Relaxed structures from a DFT study of CH3F adsorbed on Ir(111)

They can include metastable forms and reference structures, such as a clean host or a free molecule. Learned potentials proposed many of the starting structures, and made any amorphous part.

A slab (CFH3Ir96), relaxed in rev-vdW-DF2 with the first 64 atoms held:
101
Lattice="10.9144 0 0 -5.4572 9.4522 0 0 0 30" pbc="T T F"
Ir 1.364 0.788 6
Ir 4.093 0.788 6
Ir 6.822 0.788 6
Ir 9.55 0.788 6
Ir 0 3.151 6
Ir 2.729 3.151 6
Ir 5.457 3.151 6
Ir 8.186 3.151 6
Ir -1.364 5.514 6
Ir 1.364 5.514 6
Ir 4.093 5.514 6
Ir 6.822 5.514 6
Ir -2.729 7.877 6
Ir 0 7.877 6
Ir 2.729 7.877 6
Ir 5.457 7.877 6
Ir 0 0 8.228
Ir 2.729 0 8.228
Ir 5.457 0 8.228
Ir 8.186 0 8.228
Ir -1.364 2.363 8.228
Ir 1.364 2.363 8.228
Ir 4.093 2.363 8.228
Ir 6.822 2.363 8.228
Ir -2.729 4.726 8.228
Ir 0 4.726 8.228
Ir 2.729 4.726 8.228
Ir 5.457 4.726 8.228
Ir -4.093 7.089 8.228
Ir -1.364 7.089 8.228
Ir 1.364 7.089 8.228
Ir 4.093 7.089 8.228
Ir 0 1.575 10.456
Ir 2.729 1.575 10.456
Ir 5.457 1.575 10.456
Ir 8.186 1.575 10.456
Ir -1.364 3.938 10.456
Ir 1.364 3.938 10.456
Ir 4.093 3.938 10.456
Ir 6.822 3.938 10.456
Ir -2.729 6.301 10.456
Ir 0 6.301 10.456
Ir 2.729 6.301 10.456
Ir 5.457 6.301 10.456
Ir -4.093 8.665 10.456
Ir -1.364 8.665 10.456
Ir 1.364 8.665 10.456
Ir 4.093 8.665 10.456
Ir 1.364 0.788 12.684
Ir 4.093 0.788 12.684
Ir 6.822 0.788 12.684
Ir 9.55 0.788 12.684
Ir 0 3.151 12.684
Ir 2.729 3.151 12.684
Ir 5.457 3.151 12.684
Ir 8.186 3.151 12.684
Ir -1.364 5.514 12.684
Ir 1.364 5.514 12.684
Ir 4.093 5.514 12.684
Ir 6.822 5.514 12.684
Ir -2.729 7.877 12.684
Ir 0 7.877 12.684
Ir 2.729 7.877 12.684
Ir 5.457 7.877 12.684
Ir -1.361 2.361 14.903
Ir 1.369 2.36 14.901
Ir 4.097 2.36 14.901
Ir 6.826 2.361 14.903
Ir -2.725 4.723 14.903
Ir 0.004 4.724 14.903
Ir 2.732 4.725 14.907
Ir 5.461 4.724 14.903
Ir -4.088 7.087 14.9
Ir -1.361 7.087 14.901
Ir 1.37 7.086 14.907
Ir 4.096 7.086 14.907
Ir -2.724 9.45 14.902
Ir 2.733 9.45 14.902
Ir -5.452 9.45 14.9
Ir 0.003 9.45 14.901
Ir 0.013 1.568 17.085
Ir 2.741 1.568 17.084
Ir 5.47 1.568 17.085
Ir 8.199 1.568 17.086
Ir -1.352 3.931 17.085
Ir 1.374 3.928 17.083
Ir 4.109 3.927 17.083
Ir 6.834 3.931 17.086
Ir -2.716 6.295 17.084
Ir 0.009 6.293 17.084
Ir 2.741 6.294 17.094
Ir 5.476 6.293 17.082
Ir -4.081 8.657 17.084
Ir -1.351 8.657 17.084
Ir 1.376 8.662 17.084
Ir 4.107 8.662 17.082
F 2.702 6.264 19.827
H 4.71 6.349 20.195
H 3.825 7.921 20.238
C 3.787 6.857 20.509
H 3.61 6.728 21.584

A slab (CFH3Ir96), relaxed in rev-vdW-DF2 with the first 64 atoms held:
101
Lattice="10.9144 0 0 -5.4572 9.4522 0 0 0 30" pbc="T T F"
Ir 1.364 0.788 6
Ir 4.093 0.788 6
Ir 6.822 0.788 6
Ir 9.55 0.788 6
Ir 0 3.151 6
Ir 2.729 3.151 6
Ir 5.457 3.151 6
Ir 8.186 3.151 6
Ir -1.364 5.514 6
Ir 1.364 5.514 6
Ir 4.093 5.514 6
Ir 6.822 5.514 6
Ir -2.729 7.877 6
Ir 0 7.877 6
Ir 2.729 7.877 6
Ir 5.457 7.877 6
Ir 0 0 8.228
Ir 2.729 0 8.228
Ir 5.457 0 8.228
Ir 8.186 0 8.228
Ir -1.364 2.363 8.228
Ir 1.364 2.363 8.228
Ir 4.093 2.363 8.228
Ir 6.822 2.363 8.228
Ir -2.729 4.726 8.228
Ir 0 4.726 8.228
Ir 2.729 4.726 8.228
Ir 5.457 4.726 8.228
Ir -4.093 7.089 8.228
Ir -1.364 7.089 8.228
Ir 1.364 7.089 8.228
Ir 4.093 7.089 8.228
Ir 0 1.575 10.456
Ir 2.729 1.575 10.456
Ir 5.457 1.575 10.456
Ir 8.186 1.575 10.456
Ir -1.364 3.938 10.456
Ir 1.364 3.938 10.456
Ir 4.093 3.938 10.456
Ir 6.822 3.938 10.456
Ir -2.729 6.301 10.456
Ir 0 6.301 10.456
Ir 2.729 6.301 10.456
Ir 5.457 6.301 10.456
Ir -4.093 8.665 10.456
Ir -1.364 8.665 10.456
Ir 1.364 8.665 10.456
Ir 4.093 8.665 10.456
Ir 1.364 0.788 12.684
Ir 4.093 0.788 12.684
Ir 6.822 0.788 12.684
Ir 9.55 0.788 12.684
Ir 0 3.151 12.684
Ir 2.729 3.151 12.684
Ir 5.457 3.151 12.684
Ir 8.186 3.151 12.684
Ir -1.364 5.514 12.684
Ir 1.364 5.514 12.684
Ir 4.093 5.514 12.684
Ir 6.822 5.514 12.684
Ir -2.729 7.877 12.684
Ir 0 7.877 12.684
Ir 2.729 7.877 12.684
Ir 5.457 7.877 12.684
Ir -1.361 2.361 14.903
Ir 1.368 2.36 14.901
Ir 4.097 2.36 14.901
Ir 6.826 2.361 14.903
Ir -2.725 4.723 14.903
Ir 0.004 4.724 14.903
Ir 2.732 4.725 14.907
Ir 5.461 4.724 14.903
Ir -4.088 7.087 14.9
Ir -1.361 7.087 14.901
Ir 1.369 7.086 14.907
Ir 4.095 7.086 14.907
Ir -2.725 9.45 14.902
Ir 2.733 9.45 14.902
Ir -5.452 9.45 14.9
Ir 0.003 9.451 14.901
Ir 0.013 1.568 17.085
Ir 2.741 1.568 17.084
Ir 5.469 1.568 17.085
Ir 8.198 1.568 17.086
Ir -1.352 3.931 17.085
Ir 1.374 3.928 17.083
Ir 4.108 3.927 17.084
Ir 6.834 3.931 17.086
Ir -2.716 6.295 17.084
Ir 0.008 6.293 17.084
Ir 2.741 6.294 17.094
Ir 5.475 6.293 17.083
Ir -4.081 8.657 17.084
Ir -1.352 8.657 17.084
Ir 1.375 8.662 17.084
Ir 4.106 8.662 17.082
F 2.688 6.279 19.833
H 4.685 6.411 20.241
H 3.775 7.969 20.204
C 3.748 6.915 20.515
H 3.549 6.825 21.59

A slab (CFH3Ir96), relaxed in rev-vdW-DF2 with the first 64 atoms held:
101
Lattice="10.9144 0 0 -5.4572 9.4522 0 0 0 30" pbc="T T F"
Ir 1.364 0.788 6
Ir 4.093 0.788 6
Ir 6.822 0.788 6
Ir 9.55 0.788 6
Ir 0 3.151 6
Ir 2.729 3.151 6
Ir 5.457 3.151 6
Ir 8.186 3.151 6
Ir -1.364 5.514 6
Ir 1.364 5.514 6
Ir 4.093 5.514 6
Ir 6.822 5.514 6
Ir -2.729 7.877 6
Ir 0 7.877 6
Ir 2.729 7.877 6
Ir 5.457 7.877 6
Ir 0 0 8.228
Ir 2.729 0 8.228
Ir 5.457 0 8.228
Ir 8.186 0 8.228
Ir -1.364 2.363 8.228
Ir 1.364 2.363 8.228
Ir 4.093 2.363 8.228
Ir 6.822 2.363 8.228
Ir -2.729 4.726 8.228
Ir 0 4.726 8.228
Ir 2.729 4.726 8.228
Ir 5.457 4.726 8.228
Ir -4.093 7.089 8.228
Ir -1.364 7.089 8.228
Ir 1.364 7.089 8.228
Ir 4.093 7.089 8.228
Ir 0 1.575 10.456
Ir 2.729 1.575 10.456
Ir 5.457 1.575 10.456
Ir 8.186 1.575 10.456
Ir -1.364 3.938 10.456
Ir 1.364 3.938 10.456
Ir 4.093 3.938 10.456
Ir 6.822 3.938 10.456
Ir -2.729 6.301 10.456
Ir 0 6.301 10.456
Ir 2.729 6.301 10.456
Ir 5.457 6.301 10.456
Ir -4.093 8.665 10.456
Ir -1.364 8.665 10.456
Ir 1.364 8.665 10.456
Ir 4.093 8.665 10.456
Ir 1.364 0.788 12.684
Ir 4.093 0.788 12.684
Ir 6.822 0.788 12.684
Ir 9.55 0.788 12.684
Ir 0 3.151 12.684
Ir 2.729 3.151 12.684
Ir 5.457 3.151 12.684
Ir 8.186 3.151 12.684
Ir -1.364 5.514 12.684
Ir 1.364 5.514 12.684
Ir 4.093 5.514 12.684
Ir 6.822 5.514 12.684
Ir -2.729 7.877 12.684
Ir 0 7.877 12.684
Ir 2.729 7.877 12.684
Ir 5.457 7.877 12.684
Ir -1.359 2.361 14.9
Ir 1.368 2.361 14.902
Ir 4.096 2.362 14.9
Ir 6.825 2.361 14.902
Ir -2.725 4.724 14.903
Ir 0.004 4.723 14.901
Ir 2.733 4.723 14.901
Ir 5.461 4.724 14.903
Ir -4.089 7.087 14.903
Ir -1.36 7.087 14.903
Ir 1.368 7.088 14.907
Ir 4.097 7.087 14.903
Ir 0.005 9.449 14.907
Ir 2.731 9.449 14.907
Ir -5.453 9.45 14.901
Ir -2.725 9.45 14.901
Ir 0.012 1.568 17.085
Ir 2.741 1.568 17.085
Ir 5.467 1.573 17.083
Ir 8.201 1.573 17.082
Ir -1.352 3.931 17.085
Ir 1.377 3.931 17.084
Ir 4.105 3.931 17.084
Ir 6.834 3.931 17.085
Ir -2.716 6.294 17.085
Ir 0.01 6.291 17.083
Ir 2.744 6.291 17.083
Ir 5.47 6.294 17.085
Ir -4.08 8.658 17.084
Ir -1.356 8.656 17.084
Ir 1.377 8.657 17.094
Ir 4.11 8.657 17.084
F 1.363 8.617 19.833
H 7.758 0.935 20.234
H 5.954 0.977 20.204
C 6.838 0.402 20.513
H 6.816 0.187 21.589

A slab (CFH3Ir96), relaxed in rev-vdW-DF2 with the first 64 atoms held:
101
Lattice="10.9144 0 0 -5.4572 9.4522 0 0 0 30" pbc="T T F"
Ir 1.364 0.788 6
Ir 4.093 0.788 6
Ir 6.822 0.788 6
Ir 9.55 0.788 6
Ir 0 3.151 6
Ir 2.729 3.151 6
Ir 5.457 3.151 6
Ir 8.186 3.151 6
Ir -1.364 5.514 6
Ir 1.364 5.514 6
Ir 4.093 5.514 6
Ir 6.822 5.514 6
Ir -2.729 7.877 6
Ir 0 7.877 6
Ir 2.729 7.877 6
Ir 5.457 7.877 6
Ir 0 0 8.228
Ir 2.729 0 8.228
Ir 5.457 0 8.228
Ir 8.186 0 8.228
Ir -1.364 2.363 8.228
Ir 1.364 2.363 8.228
Ir 4.093 2.363 8.228
Ir 6.822 2.363 8.228
Ir -2.729 4.726 8.228
Ir 0 4.726 8.228
Ir 2.729 4.726 8.228
Ir 5.457 4.726 8.228
Ir -4.093 7.089 8.228
Ir -1.364 7.089 8.228
Ir 1.364 7.089 8.228
Ir 4.093 7.089 8.228
Ir 0 1.575 10.456
Ir 2.729 1.575 10.456
Ir 5.457 1.575 10.456
Ir 8.186 1.575 10.456
Ir -1.364 3.938 10.456
Ir 1.364 3.938 10.456
Ir 4.093 3.938 10.456
Ir 6.822 3.938 10.456
Ir -2.729 6.301 10.456
Ir 0 6.301 10.456
Ir 2.729 6.301 10.456
Ir 5.457 6.301 10.456
Ir -4.093 8.665 10.456
Ir -1.364 8.665 10.456
Ir 1.364 8.665 10.456
Ir 4.093 8.665 10.456
Ir 1.364 0.788 12.684
Ir 4.093 0.788 12.684
Ir 6.822 0.788 12.684
Ir 9.55 0.788 12.684
Ir 0 3.151 12.684
Ir 2.729 3.151 12.684
Ir 5.457 3.151 12.684
Ir 8.186 3.151 12.684
Ir -1.364 5.514 12.684
Ir 1.364 5.514 12.684
Ir 4.093 5.514 12.684
Ir 6.822 5.514 12.684
Ir -2.729 7.877 12.684
Ir 0 7.877 12.684
Ir 2.729 7.877 12.684
Ir 5.457 7.877 12.684
Ir -1.361 2.362 14.907
Ir 1.368 2.361 14.903
Ir 4.097 2.36 14.903
Ir 6.826 2.361 14.902
Ir -2.723 4.723 14.907
Ir 0.003 4.723 14.907
Ir 2.734 4.724 14.901
Ir 5.46 4.724 14.9
Ir -4.09 7.087 14.9
Ir -1.36 7.087 14.902
Ir 1.369 7.087 14.901
Ir 4.097 7.087 14.902
Ir -5.453 9.449 14.901
Ir 2.733 9.449 14.901
Ir -2.724 9.45 14.903
Ir 0.004 9.45 14.903
Ir 0.015 1.564 17.083
Ir 2.741 1.568 17.086
Ir 5.47 1.568 17.086
Ir 8.195 1.565 17.083
Ir -1.35 3.93 17.094
Ir 1.382 3.931 17.083
Ir 4.106 3.931 17.084
Ir 6.829 3.929 17.083
Ir -2.717 6.299 17.083
Ir 0.014 6.298 17.083
Ir 2.741 6.294 17.084
Ir 5.47 6.294 17.084
Ir -4.08 8.657 17.084
Ir -1.351 8.657 17.086
Ir 1.377 8.657 17.085
Ir 4.106 8.657 17.084
F -1.308 3.906 19.83
H 7.603 3.998 20.221
H -2.425 5.571 20.222
C -2.385 4.512 20.514
H -2.194 4.404 21.589
